Relaxed surfaces of HfMo6S14Cl12 (C2/m)

Miller indices refer to the conventional cell with roughly a = 20.7 Å, b = 11.8 Å, c = 6.4 Å, beta = 91.5°. A slab's termination, or an adsorbate's site, needn't be the most stable one. Unless it was free, the lattice is the bulk crystal's, which may come from another functional.

A (001) slab (24 Cl, 2 Hf, 12 Mo and 28 S atoms), relaxed in r2SCAN+D4 with the first 25 atoms held:
66
Lattice="11.8134 0 0 -5.9067 10.3636 0 0 0 27.6624" pbc="T T F"
Cl 1.773 1.637 11.849
Cl 10.041 1.637 11.849
Hf 0 0.174 12.787
Cl -4.134 9.074 13.726
Cl 4.134 9.074 13.726
S 5.907 5.555 13.936
S 4.279 2.744 13.962
S 7.534 2.744 13.962
Cl -2.64 5.592 14.465
Cl 2.64 5.592 14.465
Cl 0 10.28 14.463
S 0 7.184 14.644
Cl 0 1.576 14.766
Mo 5.907 2.145 15.614
Mo 4.566 4.469 15.602
Mo 7.247 4.469 15.602
S 3.395 2.248 15.715
S 8.419 2.248 15.715
S 5.907 6.582 15.668
S 0 4.303 16.343
S -2.512 8.636 16.296
S 2.512 8.636 16.296
Mo -1.341 6.416 16.41
Mo 1.341 6.416 16.41
Mo 0 8.74 16.397
Cl 0 3.316 7.51
S 4.286 2.536 7.581
S 7.527 2.536 7.581
S 5.907 5.314 7.573
Cl -2.707 5.404 8.043
Cl 2.707 5.404 8.043
Cl 0 10.074 8.024
S 0 6.944 8.188
Mo 5.907 1.913 9.226
Mo 4.561 4.245 9.229
Mo 7.253 4.245 9.229
S 3.385 2.03 9.33
S 8.428 2.03 9.33
S 5.907 6.36 9.303
S 0 4.071 9.71
S -2.49 8.404 9.847
S 2.49 8.404 9.847
Mo -1.325 6.164 9.959
Mo 1.325 6.164 9.959
Mo 0 8.492 9.955
Cl 5.907 9.207 10.734
S 5.907 3.461 10.989
Cl 5.907 0.363 11.128
Cl 3.247 5.037 11.141
Cl 8.566 5.037 11.141
S -1.639 7.899 11.602
S 1.639 7.899 11.602
S 0 5.143 11.659
Cl 5.907 9.361 17.132
S 5.907 3.699 17.365
Cl 3.268 5.301 17.544
Cl 8.545 5.301 17.544
Cl 5.907 0.601 17.551
S -1.627 8.139 18.05
S 1.627 8.139 18.05
S 0 5.328 18.071
Cl 1.666 2.08 18.445
Cl 10.148 2.08 18.445
Hf 0 0.372 18.998
Cl -4.218 9.717 20.33
Cl 4.218 9.717 20.33

A (11-1) slab (24 Cl, 2 Hf, 12 Mo and 28 S atoms), relaxed in r2SCAN+D4 with the first 38 atoms held:
66
Lattice="11.9286 0 0 -5.9281 12.0418 0 0 0 28.206" pbc="T T F"
S 4.503 6.062 11.046
S 7.751 6.066 11.013
Hf 0.151 3.367 11.36
Mo 4.788 8.39 11.528
Mo 7.471 8.396 11.51
S 4.479 0.669 11.708
S 7.728 0.673 11.674
Cl 0.544 0.952 11.777
S 0.18 8.531 12.246
Cl 9.93 3.18 12.59
S 8.643 6.562 12.748
Mo 6.143 6.427 12.755
S 3.634 6.557 12.807
Cl -3.098 10.045 12.768
Cl 3.45 10.069 12.755
Cl 6.166 3.935 12.986
S 0.188 10.325 13.185
Cl 1.369 3.838 13.404
S 6.14 8.676 13.421
S 6.241 1.426 14.785
Cl -0.917 6.264 14.802
S -5.663 11.819 15.021
Cl 6.215 6.167 15.22
Cl 3.551 0.057 15.438
S 8.747 3.545 15.399
Cl 8.931 0.034 15.451
S 3.738 3.54 15.458
Mo 6.238 3.675 15.451
Cl 2.451 6.922 15.617
S 0.272 1.572 15.96
Cl -0.092 9.151 16.429
S -4.026 9.434 16.498
S 4.654 9.429 16.532
Mo 4.91 1.707 16.696
Mo 7.593 1.712 16.678
Hf 0.302 6.735 16.846
S 4.63 4.036 17.193
S 7.878 4.04 17.16
Cl 6.086 1.64 8.1
Cl -1.05 2.776 9.334
S 0.162 10.184 9.255
S 6.116 8.447 9.544
S 8.6 0.163 9.931
Cl -2.524 8.723 9.948
S 3.597 0.169 9.968
Mo 6.092 0.337 9.986
Cl 2.849 8.695 9.957
Cl 2.295 3.475 10.163
S 6.129 10.256 10.481
Cl -0.261 5.765 10.946
Mo -1.165 10.381 11.202
Mo 1.508 10.384 11.188
Mo -4.31 11.763 17.004
Mo 4.945 11.76 17.018
Cl 0.714 4.337 17.26
S 0.325 11.888 17.725
Cl -1.842 6.627 18.043
Cl 9.532 1.407 18.249
Mo 6.289 9.765 18.22
S -3.144 9.933 18.238
Cl 2.977 1.379 18.258
S 3.781 9.939 18.275
S 6.265 1.656 18.662
Cl 1.502 7.326 18.872
S -5.638 11.96 18.951
Cl 6.295 8.462 20.106

A (111) slab (24 Cl, 2 Hf, 12 Mo and 28 S atoms), relaxed in r2SCAN+D4 with the first 26 atoms held:
66
Lattice="11.9286 0 0 -5.6987 12.1875 0 0 0 26.7038" pbc="T T F"
Mo 4.91 8.999 11.47
Mo 7.593 8.98 11.467
Cl 2.981 10.547 11.846
Cl 6.166 4.688 11.861
Cl -2.4 10.525 11.862
Cl 1.369 5.107 11.955
S 6.267 10.801 12.28
Cl -0.243 2.045 12.635
S -3.181 7.03 12.561
S 3.738 7.086 12.582
Mo 6.238 7.02 12.701
S 4.503 2.016 12.931
S 7.751 1.984 12.92
S 4.63 8.432 13.784
S 7.878 8.4 13.773
Mo 6.143 3.395 14.003
S 8.643 3.33 14.122
S 3.634 3.386 14.143
Cl 0.695 8.371 14.069
S 0.416 11.802 14.424
Cl -0.917 5.309 14.749
Cl 6.215 5.728 14.843
Cl -2.847 12.079 14.842
Cl 3.702 12.056 14.858
Mo 4.788 1.436 15.237
Mo 7.471 1.417 15.234
S -1.351 10.811 7.523
S 1.856 10.811 7.505
Cl 5.966 2.295 8.437
Mo 5.956 0.014 8.587
Cl 0.729 4.711 8.609
S 2.783 12.145 8.721
S -2.254 12.179 8.769
S 0.267 8.401 9.023
Cl 11.071 1.681 9.273
Cl -2.974 8.631 9.413
Cl 3.536 8.647 9.413
Mo -1.073 10.213 9.828
Mo 1.614 10.21 9.817
S 6.271 10.727 10.269
Cl 2.395 2.135 10.438
S 6.24 7.401 10.384
Hf 0.221 3.455 10.595
Cl -1.938 4.564 10.912
S 0.278 11.853 10.872
S 0.281 8.48 11.049
S 0.171 1.936 15.655
Cl 2.391 5.852 15.792
S 6.405 10.75 15.831
Hf 0.232 6.961 16.109
S 6.141 3.015 16.32
Cl -1.942 8.281 16.266
S 0.411 11.877 16.435
Mo 1.526 0.203 16.876
Mo 10.767 0.206 16.887
Cl 3.427 1.785 17.291
Cl 8.845 1.768 17.291
Cl 1.31 8.735 17.431
S 0.186 2.015 17.681
S -2.992 10.424 17.935
S 3.899 10.458 17.983
Cl -0.276 5.705 18.095
Mo 6.425 10.401 18.117
Cl 6.416 8.121 18.267
S -3.895 11.793 19.181
S 4.826 11.793 19.199

A (20-1) slab (24 Cl, 2 Hf, 12 Mo and 28 S atoms), relaxed in r2SCAN+D4 with the first 24 atoms held:
66
Lattice="11.8134 0 0 -5.9067 12.0523 0 0 0 26.8712" pbc="T T F"
Mo -1.341 9.924 11.53
Mo 1.341 9.924 11.53
Cl 5.907 2.178 11.948
Cl -3.266 8.367 11.891
Cl 3.266 8.367 11.891
S 0 8.116 12.358
S -2.512 11.862 12.619
S 2.512 11.862 12.619
Mo 0 11.895 12.76
S 4.279 4.836 13.034
S 7.534 4.836 13.034
Cl 0 3.419 13.09
S -1.627 10.507 13.837
S 1.627 10.507 13.837
Cl 5.907 11.923 13.781
Mo 5.907 3.447 14.111
S 3.395 3.481 14.252
S 8.419 3.481 14.252
S 5.907 7.227 14.514
Cl 5.907 1.112 14.923
Cl -2.64 6.976 14.98
Cl 2.64 6.976 14.98
Mo 4.566 5.419 15.341
Mo 7.247 5.419 15.341
S 4.3 7.901 7.549
S 7.514 7.901 7.549
Cl 0 3.951 8.301
Cl 5.907 4.281 8.628
Mo 5.907 6.566 8.683
S 3.368 6.626 8.865
S 8.446 6.626 8.865
S 5.907 10.383 8.945
Cl -2.666 10.204 9.427
Cl 2.666 10.204 9.427
Mo 4.563 8.611 9.83
Mo 7.251 8.611 9.83
S 0 8.188 10.351
S 0 11.516 10.445
Cl 1.75 1.771 10.518
Cl 10.064 1.771 10.518
Hf 0 3.457 10.654
Cl -1.791 5.265 10.935
Cl 1.791 5.265 10.935
S 5.907 7.015 10.943
S 5.907 10.4 10.96
S 0 4.943 15.911
S 0 8.328 15.928
Cl -4.116 10.078 15.936
Cl 4.116 10.078 15.936
Hf 5.907 11.885 16.218
Cl 1.75 1.519 16.353
Cl 10.064 1.519 16.353
S 5.907 3.827 16.426
S 5.907 7.154 16.52
Mo -1.344 6.732 17.042
Mo 1.344 6.732 17.042
Cl 3.241 5.139 17.444
Cl 8.572 5.139 17.444
S 0 4.959 17.926
S -2.539 8.716 18.006
S 2.539 8.716 18.006
Mo 0 8.776 18.189
Cl 0 11.062 18.244
Cl 5.907 11.391 18.57
S -1.607 7.442 19.323
S 1.607 7.442 19.323

A (421) slab (48 Cl, 4 Hf, 24 Mo and 56 S atoms), relaxed in r2SCAN+D4 with the first 60 atoms held:
132
Lattice="13.6875 0 0 1.2224 17.4322 0 0 0 30.5489" pbc="T T F"
S 10.759 8.661 12.449
Cl 1.893 12.733 12.535
Cl 8.279 3.697 12.571
Cl 6.4 8.526 12.742
Cl 1.552 3.574 12.885
S 14.331 15.972 12.877
Mo 14.078 5.777 13.128
S 2.248 17.158 13.142
Cl 10.931 11.637 13.184
S 4.001 1.777 13.443
Mo 6.023 2.961 13.381
S 12.103 4.477 13.518
Cl 7.47 12.256 13.468
Hf 9.48 13.604 13.623
S 5.636 5.298 13.728
S 13.738 7.998 13.804
Cl 11.491 14.952 13.779
Mo 11.716 6.814 13.866
Mo 3.661 3.998 14.119
S 3.025 10.049 14.105
Cl 8.03 15.571 14.062
Cl 2.5 6.201 14.361
S 4.63 11.236 14.369
Cl 11.338 1.249 14.504
Cl 9.459 6.078 14.676
Cl 3.381 14.474 14.711
S 6.979 1.114 14.797
Mo 2.393 12.21 14.931
S 13.858 11.316 15.001
S 12.927 5.104 15.258
S 7.972 9.205 15.291
S 7.04 2.994 15.548
Mo 4.818 2.099 15.618
S 13.919 13.195 15.752
Cl 5.053 17.268 15.838
Cl 11.439 8.231 15.873
Cl 9.561 13.061 16.045
S 2.582 3.074 16.18
Cl 4.712 8.108 16.188
S 4.186 4.26 16.444
Mo 3.55 10.312 16.43
Cl 14.091 16.171 16.486
S 7.161 6.312 16.745
Mo 9.183 7.495 16.683
S 1.575 9.011 16.821
Cl 10.631 16.79 16.77
Hf 11.418 0.706 16.926
S 8.796 9.833 17.031
Cl 13.428 2.054 17.081
S 3.211 12.532 17.106
Mo 1.189 11.349 17.168
Cl 9.968 2.673 17.365
Mo 6.821 8.532 17.421
S 6.186 14.584 17.407
Cl 5.66 10.736 17.663
S 7.79 15.77 17.672
Cl 0.811 5.783 17.807
Cl 5.319 1.577 18.013
Cl 12.619 10.613 17.978
S 10.14 5.649 18.1
Cl 10.117 5.196 7.289
S 10.44 1.107 7.472
S 12.01 2.339 7.804
Mo 9.683 3.201 8.326
Cl 5.016 7.847 8.346
Cl 5.432 15.227 8.343
S 7.567 2.139 8.379
S 1.712 0.149 8.721
S 7.47 4.081 9.18
Cl 13.347 16.537 9.543
Cl 7.96 9.612 9.666
Mo 10.937 1.316 9.822
S 2.178 14.7 10.09
Mo 4.163 15.889 10.132
S 10.228 17.386 10.227
S 10.521 3.559 10.448
Hf 5.915 8.69 10.366
Cl 4.88 10.858 10.44
S 2.525 0.787 10.465
Cl 7.301 6.383 10.513
Mo 8.542 2.279 10.569
Cl 13.523 9.652 10.654
S 13.418 5.489 10.835
Mo 1.754 16.91 10.824
S 1.475 6.636 11.024
Cl 13.041 1.707 11.071
Cl 9.306 14.146 11.258
Cl 6.31 1.49 11.38
Cl 3.643 7.919 11.526
S 5.047 13.998 11.51
Mo 12.925 7.672 11.634
S 10.706 6.792 11.679
S 9.836 0.615 11.954
S 4.806 4.653 12.012
Mo 2.896 14.997 12.323
S 5.153 15.86 12.298
Mo 5.538 16.745 18.226
S 3.281 15.882 18.25
S 2.405 9.656 18.537
S 11.063 13.694 18.595
Mo 7.973 6.637 18.915
S 10.192 7.517 18.869
S 2.164 0.311 19.039
Cl 3.568 6.39 19.022
Cl 0.901 12.82 19.169
Cl 11.593 0.163 19.291
S 5.736 7.673 19.524
Cl 7.858 12.602 19.478
S 7.48 8.821 19.714
Mo 6.68 14.831 19.725
Cl 7.375 4.658 19.895
Cl 13.597 7.926 20.036
Mo 12.357 12.031 19.98
Cl 2.331 3.452 20.108
S 10.378 10.75 20.1
S 4.686 13.522 20.084
Hf 1.297 5.619 20.183
S 11.893 14.356 20.322
Mo 4.271 15.853 20.417
S 6.256 17.042 20.459
Mo 9.962 12.993 20.727
Cl 12.939 4.697 20.883
Cl 8.774 15.205 21.006
S 13.428 10.228 21.369
S 5.499 14.161 21.828
Cl 2.195 6.462 22.203
Mo 11.216 11.109 22.223
S 13.332 12.171 22.17
Cl 3.001 16.514 22.205
S 8.889 11.97 22.745
S 10.459 13.203 23.077
Cl 10.782 9.114 23.26

A (110) slab (24 Cl, 2 Hf, 12 Mo and 28 S atoms), relaxed in r2SCAN+D4 with the first 40 atoms held:
66
Lattice="6.4385 0 0 -0.2795 11.9254 0 0 0 37.4353" pbc="T T F"
S 1.766 11.733 13.223
S 2.983 5.8 13.714
Mo 3.789 1.179 13.984
Mo 3.56 10.422 13.97
Cl 1.823 2.493 14.731
S 1.244 5.766 14.751
Cl 1.668 9.039 14.759
Cl 4.895 3.136 15.085
Cl 4.77 8.514 15.058
S 5.195 11.787 15.065
Mo 2.929 4.449 15.833
Mo 2.879 7.131 15.847
S 3.456 11.754 16.102
S 4.673 5.821 16.593
S 1.294 4.13 17.558
S 1.244 7.379 17.579
Cl 1.178 0.192 17.763
S 3.052 3.28 18.043
S 2.983 8.288 18.078
Mo 2.929 5.777 18.162
Cl 5.54 9.532 19.237
Cl 4.702 0.949 19.372
Cl 4.895 5.751 19.673
Hf 0 11.702 20.04
Cl 1.823 5.728 20.406
Cl 2.016 10.531 20.708
Cl 1.178 1.948 20.843
Mo 3.789 5.703 21.917
S 3.735 3.191 22.001
S 3.666 8.2 22.036
Cl 5.54 11.288 22.317
S 5.474 4.101 22.5
S 5.425 7.349 22.521
S 2.045 5.658 23.486
S 2.983 11.651 23.977
Mo 3.84 4.348 24.233
Mo 3.789 7.031 24.246
Cl 1.948 2.965 25.021
Cl 1.823 8.344 24.994
S 1.244 11.618 25.014
Cl 1.011 6.545 8.252
Cl 5.258 3.929 9.283
Cl 2.292 11.778 9.695
Cl 4.317 7.133 9.76
Hf -0.104 5.873 10.207
Cl 1.75 4.437 10.934
Cl 0.824 7.822 11.513
Mo 3.468 11.777 11.644
S 3.648 2.351 11.793
S 3.389 9.264 11.782
S 5.412 1.469 12.226
S 5.159 10.188 12.177
Cl 5.415 5.257 12.534
Cl 5.051 2.421 25.322
S 5.467 5.717 25.345
Cl 4.894 9.004 25.353
Mo 3.148 1.052 26.118
Mo 2.922 10.307 26.11
S 3.715 5.678 26.361
S 4.64 11.673 27.013
S 1.446 1.336 27.82
S 1.221 9.962 27.799
S 3.231 2.184 28.338
S 3.03 9.17 28.324
Mo 2.802 11.636 28.442
Cl 2.627 11.626 30.768

A (131) slab (48 Cl, 4 Hf, 24 Mo and 56 S atoms), relaxed in r2SCAN+D4 with the first 62 atoms held:
132
Lattice="13.4219 0 0 -0.6404 17.7454 0 0 0 30.5705" pbc="T T F"
Mo 8.791 2.334 12.33
S 0.174 13.545 12.447
Cl 9.67 0.025 12.546
Cl 2.411 8.557 12.537
Cl 3.778 13.18 12.532
Cl 1.488 16.382 12.829
Cl 13.325 1.226 12.862
S 11.047 3.283 12.901
Cl 9.113 8.486 12.887
S 9.441 4.492 13.145
Mo 10.253 10.707 13.127
Mo 4.656 7.851 13.386
S 6.676 6.661 13.475
S 12.216 9.4 13.543
Hf 2.244 0.922 13.631
S 5.054 10.191 13.719
S 10.594 12.93 13.787
Mo 12.614 11.739 13.876
Mo 7.017 8.884 14.135
S 7.829 15.098 14.117
Cl 4.585 0.619 14.4
Cl 2.36 3.208 14.433
Cl 8.157 11.104 14.376
S 6.223 16.307 14.361
Cl 8.24 1.82 14.717
Cl 0.071 6.41 14.73
Cl 1.437 11.033 14.726
S 3.674 6.046 14.815
Mo 8.479 17.256 14.932
S 10.693 16.338 15.022
S 11.389 10.048 15.274
S 2.927 14.21 15.297
S 3.623 7.919 15.549
Mo 5.836 7.001 15.639
Cl 1.463 0.102 15.841
S 11.282 0.466 15.755
Cl 12.878 13.224 15.845
Cl 6.716 4.692 15.854
Cl 12.596 3.303 16.138
Cl 10.371 5.893 16.17
S 8.092 7.95 16.209
Cl 6.159 13.153 16.195
Mo 7.299 15.374 16.436
S 6.486 9.159 16.454
Mo 1.702 12.518 16.694
S 3.721 11.328 16.783
Hf 12.712 5.589 16.939
S 9.262 14.066 16.851
S 2.099 14.858 17.027
S 7.64 17.597 17.096
Mo 9.659 16.406 17.185
S 5.515 2.02 17.425
Mo 4.062 13.55 17.443
S 3.909 3.229 17.67
Cl 1.631 5.286 17.709
Cl 12.828 7.875 17.741
Cl 5.202 15.771 17.684
Cl 5.286 6.487 18.025
Cl 10.538 11.077 18.038
Cl 11.905 15.7 18.034
S 0.719 10.713 18.124
Mo 6.165 4.178 18.24
Cl 0.558 9.78 7.143
S 0.296 5.709 7.519
S 12.13 6.935 7.79
Mo 1.012 7.847 8.282
Cl 6.231 2.619 8.355
S 3.16 6.843 8.407
Cl 6.378 13.752 8.511
S 8.809 4.897 8.718
S 3.215 8.773 9.08
Cl 2.91 14.469 9.366
Cl 12.071 3.796 9.623
Cl 4.341 11.345 9.814
Mo -0.208 6.021 9.857
S 9.509 2.016 10.102
Mo 7.539 3.235 10.134
S 1.733 4.699 10.323
S 7.987 5.559 10.45
S 0.172 8.3 10.387
Hf 4.911 13.741 10.38
Mo 2.161 7.043 10.579
Cl 10.843 14.598 10.672
Mo 9.957 4.22 10.839
S 10.834 10.453 10.806
Cl 11.133 6.447 11.104
S 9.127 11.628 11.088
Cl 5.539 15.977 11.093
Cl 4.397 6.331 11.411
S 6.625 1.371 11.52
Cl 3.099 1.741 11.479
Mo 11.412 12.601 11.634
S 0.199 11.681 11.689
Cl 6.944 12.938 11.841
S 0.899 5.42 12.025
S 5.894 9.532 12.014
S 6.547 3.232 12.297
S 8.409 3.28 18.274
S 0.635 1.091 18.546
S 8.422 14.726 18.556
Cl 7.371 11.319 18.73
Mo 2.903 11.656 18.937
S 0.694 12.576 18.882
Cl 11.857 4.771 19.091
S 8.331 5.141 19.05
Cl 10.559 0.181 19.16
Cl 3.823 0.065 19.466
Cl 8.777 8.28 19.477
S 5.189 12.629 19.483
Mo 4.999 2.291 19.731
S 3.481 13.804 19.764
Cl 3.472 9.659 19.899
Mo 12.154 17.214 19.991
S 6.969 0.952 20.121
S 13.223 1.813 20.248
Hf 9.405 10.517 20.19
S 0.722 15.958 20.184
Mo 7.417 3.276 20.437
S 5.447 4.496 20.468
Mo 1.743 0.491 20.713
Cl 9.975 12.912 20.757
Cl 2.885 2.715 20.947
Cl 11.406 9.788 21.204
S 11.101 15.484 21.49
S 6.147 1.615 21.853
Cl 7.937 10.505 22.06
Cl 8.725 3.892 22.215
S 11.156 17.414 22.164
Mo -0.119 16.411 22.289
S 2.186 17.322 22.781
S 1.238 0.803 23.052
Cl 0.335 14.477 23.428

A (201) slab (24 Cl, 2 Hf, 12 Mo and 28 S atoms), relaxed in r2SCAN+D4 with the first 34 atoms held:
66
Lattice="11.8134 0 0 -5.9067 12.3474 0 0 0 28.0781" pbc="T T F"
Hf 0 7.006 11.338
Mo -4.566 12.139 11.501
Mo 4.566 12.139 11.501
S 4.279 4.2 11.675
S 7.534 4.2 11.675
S 5.907 0.036 12.22
Cl 0 9.235 12.295
Cl 2.64 1.508 12.731
Cl 9.173 1.508 12.731
Mo 5.907 10.162 12.722
S -3.395 10.303 12.755
S 3.395 10.303 12.755
Cl -1.773 6.247 12.902
Cl 1.773 6.247 12.902
Cl 5.907 7.66 12.902
S 5.907 1.815 13.163
S 0 0.056 13.407
S 5.907 5.112 14.671
S 0 3.354 14.915
Cl 5.907 9.855 15.176
Cl -1.773 11.269 15.176
Cl 1.773 11.269 15.176
Cl 3.266 3.661 15.347
Cl 8.547 3.661 15.347
S -3.395 7.213 15.323
S 3.395 7.213 15.323
Mo 5.907 7.354 15.356
Cl 0 8.281 15.783
S 0 5.132 15.858
S 1.627 0.968 16.403
S 10.186 0.968 16.403
Mo 4.566 5.377 16.577
Mo 7.247 5.377 16.577
Hf 0 10.509 16.74
Cl 5.907 5.199 8.096
S 5.907 1.692 9.227
S 5.907 12.147 9.527
Cl -1.767 7.574 9.774
Cl 1.767 7.574 9.774
Cl 3.265 0.158 9.93
Cl 8.549 0.158 9.93
S 3.404 3.712 9.927
S 8.41 3.712 9.927
Mo 5.907 3.879 9.971
S 0 1.622 10.419
Cl 0 4.638 10.52
S -4.276 9.811 11.002
S 4.276 9.811 11.002
Mo 4.57 1.874 11.17
Mo 7.244 1.874 11.17
Mo -1.337 3.294 16.908
Mo 1.337 3.294 16.908
S 4.276 7.705 17.077
S 7.537 7.705 17.077
Cl 5.907 0.53 17.558
S 5.907 3.546 17.659
Mo 0 1.289 18.107
Cl 2.642 5.01 18.148
Cl 9.171 5.01 18.148
S 2.503 1.457 18.151
S 9.31 1.457 18.151
Cl -1.767 9.942 18.304
Cl 1.767 9.942 18.304
S 5.907 5.368 18.551
S 0 3.477 18.851
Cl 5.907 12.317 19.982

A (311) slab (36 Cl, 3 Hf, 18 Mo and 42 S atoms), relaxed in r2SCAN+D4 with the first 50 atoms held:
99
Lattice="13.454 0 0 1.9714 13.5447 0 0 0 31.0302" pbc="T T F"
Mo 13.339 9.563 12.586
Cl 5.924 0.715 12.766
S 12.481 11.731 12.82
Cl 12.721 0.34 12.914
Mo 3.842 2.017 13.114
Cl 8.436 9.483 13.122
Cl 13.919 7.198 13.188
S 3.287 4.343 13.268
S 2.041 10.473 13.511
S 9.045 1.406 13.62
Cl 7.414 6.135 13.55
S 4.695 13.464 13.9
Hf 6.449 8.307 14.035
S 8.204 3.149 14.17
S 1.882 1.663 14.45
Cl 5.485 10.478 14.52
S 10.858 6.14 14.56
S 9.611 12.271 14.802
Cl 4.463 7.131 14.949
Cl 12.434 9.415 14.882
Mo 7.085 1.052 14.957
Cl 11.66 2.729 15.157
Cl 5.003 2.353 15.305
S 13.872 4.882 15.251
Mo 13.013 7.051 15.484
Mo 9.44 1.879 15.938
S 8.003 12.566 15.996
S 12.469 13.274 15.994
Cl 2.242 12.032 16.148
Cl 7.576 8.224 16.246
S 10.802 6.982 16.401
S 1.815 7.689 16.398
Mo 11.86 4.832 16.456
Mo 10.258 13.205 16.91
S 7.428 1.828 17.144
Cl 2.843 4.357 17.09
Cl 9.64 3.981 17.238
Mo 14.215 5.659 17.438
Cl 5.355 13.125 17.446
Cl 10.837 10.84 17.512
S 13.66 7.985 17.592
S 10.442 0.57 17.835
S 5.964 5.048 17.944
Cl 4.333 9.777 17.874
S 13.096 3.561 18.224
Hf 3.368 11.949 18.359
S 5.122 6.791 18.494
Cl 0.432 0.576 18.844
S 12.255 5.305 18.774
S 7.776 9.782 18.884
Cl 9.262 3.649 7.858
Cl 3.053 4.627 9.261
Cl 12.093 4.994 9.348
S 14.072 11.199 9.313
S 13.291 13.041 9.814
Hf 9.841 4.333 10.019
Cl 9.053 6.558 10.033
S 0.57 2.447 10.196
Cl 10.07 11.869 10.229
S 12.639 8.631 10.482
Cl 10.651 1.985 10.71
Mo 12.122 10.957 10.654
Cl 3.268 12.623 10.809
S 3.521 1.308 10.884
Cl 7.712 3.494 10.986
Mo 2.653 3.43 11.163
Mo 14.502 11.78 11.605
S 11.068 8.931 11.729
S 2.101 9.629 11.676
Cl 5.351 8.3 11.892
S 13.868 3.34 11.987
Mo 1.503 1.19 12.118
S 4.92 4.045 12.101
Cl 10.863 4.659 12.43
S 4.565 2.31 19.008
Cl 14.744 10.812 19.242
Cl 9.34 13.041 19.244
Mo 4.017 4.657 19.261
Cl 8.574 6.387 19.398
S 10.865 8.516 19.555
Cl 1.944 5.955 19.664
Mo 9.954 10.682 19.788
S 7.479 3.334 20.207
Mo 6.379 5.483 20.235
S 3.01 2.597 20.26
Cl 4.422 11.933 20.567
Mo 8.819 8.443 20.737
S 7.758 10.591 20.746
S 12.241 11.312 20.683
Mo 5.275 3.181 21.119
S 4.397 5.287 21.511
Cl 6.602 7.574 21.567
Mo 11.21 9.272 21.709
S 10.613 11.565 21.916
S 7.407 4.127 22.075
Cl 13.288 8.431 22.196
S 10.111 7.114 22.425
Cl 4.903 1.952 23.035
S 9.292 8.851 23.066

A (021) slab (36 Cl, 3 Hf, 18 Mo and 42 S atoms), relaxed in r2SCAN+D4 with the first 49 atoms held:
99
Lattice="13.4219 0 0 2.3141 13.4904 0 0 0 30.8077" pbc="T T F"
Mo 12.614 8.075 12.331
Cl 6.716 0.758 12.52
S 10.594 9.251 12.537
Cl 14.91 12.833 12.455
Cl 8.157 7.337 12.66
Mo 5.836 3.05 12.878
S 3.623 3.962 13.016
Cl 1.437 7.182 12.981
Cl 10.371 1.845 13.121
S 11.389 6.093 13.271
S 7.829 11.273 13.388
S 8.092 3.83 13.664
Hf 12.712 1.362 13.793
S 6.223 12.385 13.922
S 6.486 4.942 14.197
S 2.927 10.122 14.314
Cl 1.631 0.879 14.464
Cl 12.878 9.032 14.604
S 10.693 12.253 14.569
Mo 8.479 13.165 14.708
Cl 6.159 8.877 14.926
S 3.721 6.963 15.048
Cl 5.286 1.966 15.065
Cl 12.828 3.382 15.13
Mo 1.702 8.139 15.254
Cl 11.931 0.025 15.734
S 8.328 0.399 15.74
Mo 7.299 10.971 15.704
S 9.262 9.602 15.786
S 14.141 6.039 16.197
Cl 10.538 6.412 16.204
Mo 4.062 8.956 16.233
S 2.099 10.326 16.151
Mo 9.659 11.789 16.683
Cl 9.641 3.056 16.807
Cl 3.761 4.472 16.872
S 7.64 12.964 16.889
Cl 5.202 11.05 17.011
Mo 2.882 6.763 17.23
Cl 11.905 10.895 17.333
S 14.09 7.675 17.368
Cl 7.416 5.558 17.473
S 8.434 9.806 17.623
S 2.561 1.495 17.74
S 5.138 7.543 18.015
Hf 9.757 5.075 18.145
S 0.955 2.607 18.274
S 3.532 8.655 18.549
S 11.08 0.345 18.666
Cl 5.804 11.483 7.764
Cl 4.113 8.569 8.71
Cl 3.414 4.24 9
S 10.833 7.583 9.044
Cl 2.474 11.529 9.161
S 9.146 8.637 9.594
Hf 4.657 10.748 9.67
Cl 10.824 11.634 9.946
S 5.948 6.354 9.96
S 13.634 8.597 10.212
Mo 11.411 9.465 10.376
Cl 9.134 5.139 10.567
S 6.602 3.248 10.65
Cl 6.845 9.801 10.685
Mo 4.641 4.446 10.915
Cl 5.156 12.753 10.979
S 12.223 5.885 11.441
Mo 10.25 7.242 11.351
S 13.572 10.2 11.43
S 5.071 6.64 11.744
S 3.675 2.319 11.845
Cl 13.563 2.655 11.925
Mo 7.022 5.228 11.877
Cl 3.745 9.582 11.866
S 5.487 2.486 18.814
Cl 12.071 4.6 18.864
Mo 3.245 3.378 19.043
Cl 9.938 12.743 19
Cl 3.181 12.611 19.195
Cl 2.345 5.649 19.441
S 14.194 10.62 19.401
Cl 9.788 7.134 19.517
Mo 12.182 11.837 19.594
Mo 2.067 1.178 20.03
S 5.414 4.073 20.047
S 6.34 13.259 20.018
Cl 8.89 3.779 20.07
S 10.266 0.528 20.517
S 11.204 9.714 20.542
Mo 14.551 12.659 20.547
Mo 4.503 1.93 20.921
S 2.548 3.118 21.291
Cl 13.385 1.261 21.352
Mo 13.387 10.436 21.557
S 11.203 11.363 21.734
S 5.56 13.46 21.882
Cl 13.905 8.261 22.086
S 2.257 11.215 22.265
Cl 5.741 2.144 22.855
S 14.079 12.291 22.884
